Relaxed point defects in CaAl5 (Cmcm)

Each is one defect in a periodic cell, named by the atoms that it adds and removes. Nearby atoms may have rearranged, and its site needn't be the most stable one. Unless it was free, the lattice is the bulk crystal's, which may come from another functional.

One Ca vacancy (Al50Ca9), relaxed in r2SCAN:
59
Lattice="-8.5084 0 4.2774 -4.2542 0 -8.5549 2.1271 -13.3048 -4.2774" pbc="T T T"
Al -2.124 -12.407 -11.763
Al -4.26 -12.336 -9.63
Ca -6.38 -9.534 -9.624
Ca -2.124 -9.514 -9.618
Al -4.271 -6.644 -9.616
Al -6.38 -12.414 -7.496
Al -2.128 -12.382 -7.487
Al -8.504 -10.807 -7.487
Al -4.264 -10.799 -7.487
Al -8.502 -8.235 -7.48
Al -4.254 -8.229 -7.484
Al -6.381 -6.618 -7.493
Al -2.127 -6.629 -7.472
Ca -4.272 -3.793 -7.517
Al -6.379 -0.982 -7.491
Al -10.634 -5.076 -5.356
Al -10.632 -2.493 -5.354
Al -8.481 -0.912 -5.354
Al -8.483 -12.334 -5.346
Al -4.28 -12.339 -5.342
Al 0.009 -12.336 -5.33
Ca -6.383 -9.527 -5.343
Ca -2.13 -9.54 -5.341
Al -4.255 -6.695 -5.333
Al -8.491 -6.65 -5.348
Al -6.335 -5.074 -5.306
Al -2.18 -5.071 -5.305
Al -6.325 -2.507 -5.306
Al -2.178 -2.506 -5.303
Al -4.25 -0.852 -5.346
Al -6.39 -12.418 -3.2
Al -2.121 -12.41 -3.207
Al -8.506 -10.798 -3.2
Al -4.261 -10.831 -3.187
Al 0.006 -10.791 -3.201
Al -4.258 -8.27 -3.197
Al -8.515 -8.227 -3.197
Al 0.007 -8.226 -3.205
Al -6.375 -6.677 -3.21
Al -2.137 -6.68 -3.214
Ca -8.524 -3.79 -3.19
Al -10.627 -0.975 -3.187
Al -6.383 -0.923 -3.219
Al -2.132 -0.923 -3.211
Al -4.252 -12.389 -1.055
Ca -6.385 -9.534 -1.061
Al -4.254 -6.688 -1.072
Al -8.509 -6.628 -1.066
Al -6.333 -5.068 -1.123
Al -2.175 -5.07 -1.128
Al -6.333 -2.503 -1.125
Al -2.178 -2.504 -1.123
Al -8.512 -0.922 -1.071
Al -4.258 -0.854 -1.069
Al -6.379 -6.632 1.045
Ca -8.491 -3.784 1.042
Al -6.39 -0.971 1.038
Ca -4.232 -3.788 1.087
Al -8.532 -0.912 3.22

One Al vacancy (Al49Ca10), relaxed in r2SCAN:
59
Lattice="-8.5084 0 4.2774 -4.2542 0 -8.5549 2.1271 -13.3048 -4.2774" pbc="T T T"
Al -2.123 -12.424 -11.763
Al -4.237 -12.362 -9.568
Ca -6.372 -9.53 -9.604
Ca -2.126 -9.546 -9.621
Al -4.212 -6.647 -9.623
Al -6.384 -12.433 -7.487
Al -2.126 -12.419 -7.482
Al -8.51 -10.83 -7.544
Al -8.515 -8.239 -7.483
Al -4.236 -8.244 -7.486
Al -6.373 -6.659 -7.483
Al -2.124 -6.614 -7.537
Ca -4.222 -3.742 -7.545
Al -6.378 -0.943 -7.489
Al -4.254 -10.835 -7.414
Al -10.635 -2.316 -5.699
Al -8.528 -12.354 -5.389
Ca -6.394 -9.519 -5.358
Al -2.144 -5.086 -5.369
Al -10.627 -4.973 -5.391
Al -2.161 -2.509 -5.36
Al -4.264 -12.457 -5.285
Al -0.002 -12.332 -5.348
Ca -2.118 -9.524 -5.339
Al -4.255 -6.688 -5.335
Al -8.531 -6.641 -5.347
Al -6.364 -5.082 -5.344
Al -6.348 -2.505 -5.348
Al -8.452 -0.897 -5.332
Al -4.254 -0.886 -5.343
Al -10.634 -1.018 -3.28
Al -6.371 -12.458 -3.224
Al -2.147 -12.458 -3.187
Al -8.486 -10.817 -3.232
Al -4.262 -10.845 -3.199
Al -0.024 -10.834 -3.173
Al -4.276 -8.252 -3.186
Al -8.505 -8.22 -3.205
Al -0.008 -8.241 -3.196
Al -2.147 -6.659 -3.221
Al -6.381 -6.607 -3.168
Ca -8.51 -3.716 -3.217
Ca -4.288 -3.748 -3.163
Al -2.133 -0.947 -3.219
Al -6.381 -1.014 -3.146
Al -4.248 -12.453 -1.113
Ca -6.406 -9.521 -1.055
Al -8.485 -6.643 -1.06
Al -4.299 -6.644 -1.063
Al -2.129 -5.1 -1.078
Al -2.13 -2.513 -1.077
Al -8.572 -0.892 -1.082
Al -4.208 -0.881 -1.07
Al -6.394 -4.97 -1.039
Al -6.385 -2.31 -0.728
Al -6.391 -6.637 1.063
Ca -8.582 -3.828 1.058
Ca -4.181 -3.826 1.07
Al -8.557 -0.885 3.212
